Relaxed crystal structures

K2Mg2O3 (P21/c), relaxed in r2SCAN+rVV10:
{"group": "P2_1/c", "cell": {"a": 5.84, "b": 6.173, "c": 6.29, "beta": 113.72}, "sites": [["K", "4e", 0.1794, 0.1285, 0.4276], ["Mg", "4e", 0.337, 0.6075, 0.5757], ["O", "2a", 0, 0, 0], ["O", "4e", 0.4166, 0.6419, 0.2938]]}

K2S2O3 (Pnma), relaxed in r2SCAN+rVV10:
{"group": "Pnma", "cell": {"a": 8.401, "b": 5.932, "c": 10.283}, "sites": [["K", "4c", 0.6634, 0.25, 0.4084], ["K", "4c", 0.9998, 0.25, 0.7154], ["S", "4c", 0.2712, 0.25, 0.4394], ["S", "4c", 0.043, 0.25, 0.3843], ["O", "4c", 0.2824, 0.25, 0.5837], ["O", "8d", 0.3484, 0.0448, 0.3871]]}

P4O6S4 (R3c), relaxed in r2SCAN+rVV10:
{"group": "R3c", "cell": {"a": 11.043, "c": 15.422}, "sites": [["P", "6a", 0, 0, 0.1178], ["P", "18b", 0.1448, 0.1544, 0.9664], ["S", "6a", 0, 0, 0.2385], ["S", "18b", 0.297, 0.3196, 0.926], ["O", "18b", 0.1277, 0.1336, 0.0705], ["O", "18b", 0.1345, 0.0083, 0.9382]]}

P4O6S4 (I-4c2), relaxed in r2SCAN+rVV10:
{"group": "I-4c2", "cell": {"a": 8.862, "c": 13.517}, "sites": [["P", "16i", 0.1535, 0.0498, 0.0749], ["S", "16i", 0.318, 0.1016, 0.1543], ["O", "8f", 0, 0, 0.1312], ["O", "16i", 0.089, 0.1779, 0.001]]}

K2Be2O3 (R-3m), relaxed in r2SCAN+rVV10:
{"group": "R-3m", "cell": {"a": 5.255, "c": 12.181}, "sites": [["K", "6c", 0, 0, 0.1149], ["Be", "6c", 0, 0, 0.3421], ["O", "9e", 0.5, 0, 0]]}

K2Be2O3 (I213), relaxed in r2SCAN+rVV10:
{"group": "I2_13", "cell": {"a": 7.482}, "sites": [["K", "8a", 0.9755, 0.9755, 0.9755], ["Be", "8a", 0.1749, 0.1749, 0.1749], ["O", "12b", 0.2563, 0, 0.25]]}

Rb2Be2O3 (P21/c), relaxed in r2SCAN+rVV10:
{"group": "P2_1/c", "cell": {"a": 4.934, "b": 8.524, "c": 6.43, "beta": 115.44}, "sites": [["Rb", "4e", 0.2247, 0.1533, 0.4333], ["Be", "4e", 0.3029, -0.0085, 0.0034], ["O", "2a", 0, 0, 0], ["O", "4e", 0.6053, 0.0572, 0.1925]]}

Cs2Be2O3 (P21/c), relaxed in r2SCAN+rVV10:
{"group": "P2_1/c", "cell": {"a": 4.957, "b": 9.265, "c": 6.73, "beta": 115.44}, "sites": [["Cs", "4e", 0.2313, 0.1553, 0.436], ["Be", "4e", 0.3015, -0.005, 0.0018], ["O", "2a", 0, 0, 0], ["O", "4e", 0.6058, 0.0507, 0.185]]}

Rb2Be2O3 (Immm), relaxed in r2SCAN+rVV10:
{"group": "Immm", "cell": {"a": 4.954, "b": 9.929, "c": 5.395}, "sites": [["Rb", "4g", 0, 0.2824, 0], ["Be", "4e", 0.3, 0, 0], ["O", "2a", 0, 0, 0], ["O", "4h", 0, 0.3771, 0.5]]}

Rb2Be2O3 (C2/c), relaxed in r2SCAN+rVV10:
{"group": "C2/c", "cell": {"a": 10.854, "b": 5.662, "c": 8.55, "beta": 112.86}, "sites": [["Rb", "8f", 0.197, 0.0118, 0.1031], ["Be", "8f", 0.0003, 0.4156, 0.6015], ["O", "4e", 0, 0.7285, 0.25], ["O", "8f", 0.1209, 0.4856, 0.5543]]}

P4O6S4 (P321), relaxed in r2SCAN+rVV10:
{"group": "P321", "cell": {"a": 4.499, "c": 7.854}, "sites": [["P", "2d", "1/3", "2/3", 0.0943], ["S", "2d", "1/3", "2/3", 0.3325], ["O", "3e", 0.3719, 0, 0]]}

P4O6S4 (C2), relaxed in r2SCAN+rVV10:
{"group": "C2", "cell": {"a": 8.037, "b": 4.391, "c": 7.478, "beta": 92.53}, "sites": [["P", "4c", 0.1647, 0, 0.0926], ["O", "2a", 0, 0.8479, 0], ["O", "4c", 0.2064, 0.2298, 0.9323], ["S", "4c", 0.1584, 0.156, 0.3252]]}

P4O6S4 (I213), relaxed in r2SCAN+rVV10:
{"group": "I2_13", "cell": {"a": 7.957}, "sites": [["P", "8a", 0.1645, 0.1645, 0.1645], ["S", "8a", 0.2998, 0.2998, 0.2998], ["O", "12b", 0.083, 0, 0.25]]}

P4O6S4 (R3), relaxed in r2SCAN:
{"group": "R3", "cell": {"a": 11.742, "c": 6.057}, "sites": [["P", "3a", 0, 0, 0], ["P", "9b", 0.0444, 0.2555, 0.1879], ["O", "9b", 0.0119, 0.4102, 0.6133], ["O", "9b", 0.1345, 0.0315, 0.1209], ["S", "3a", 0, 0, 0.692], ["S", "9b", 0.1188, 0.8077, 0.3684]]}

P4O6S4 (Ccc2), relaxed in r2SCAN+rVV10:
{"group": "Ccc2", "cell": {"a": 7.041, "b": 17.468, "c": 4.541}, "sites": [["P", "8d", 0.129, 0.1765, 0], ["S", "8d", 0.2405, 0.0811, 0.9276], ["O", "4c", 0.25, 0.25, 0.9174], ["O", "8d", 0.0643, 0.1988, 0.3271]]}

P4O6S4 (Pnn2), relaxed in r2SCAN+rVV10:
{"group": "Pnn2", "cell": {"a": 6.642, "b": 17.129, "c": 4.543}, "sites": [["P", "4c", 0.0491, 0.1944, -0.0003], ["P", "4c", 0.214, 0.84, 0.5], ["O", "4c", -0.0347, 0.204, 0.3279], ["O", "4c", 0.1618, 0.81, 0.8271], ["O", "4c", 0.0979, 0.2846, 0.933], ["S", "4c", 0.2562, 0.9462, 0.4288], ["S", "4c", 0.253, 0.6188, 0.4253]]}
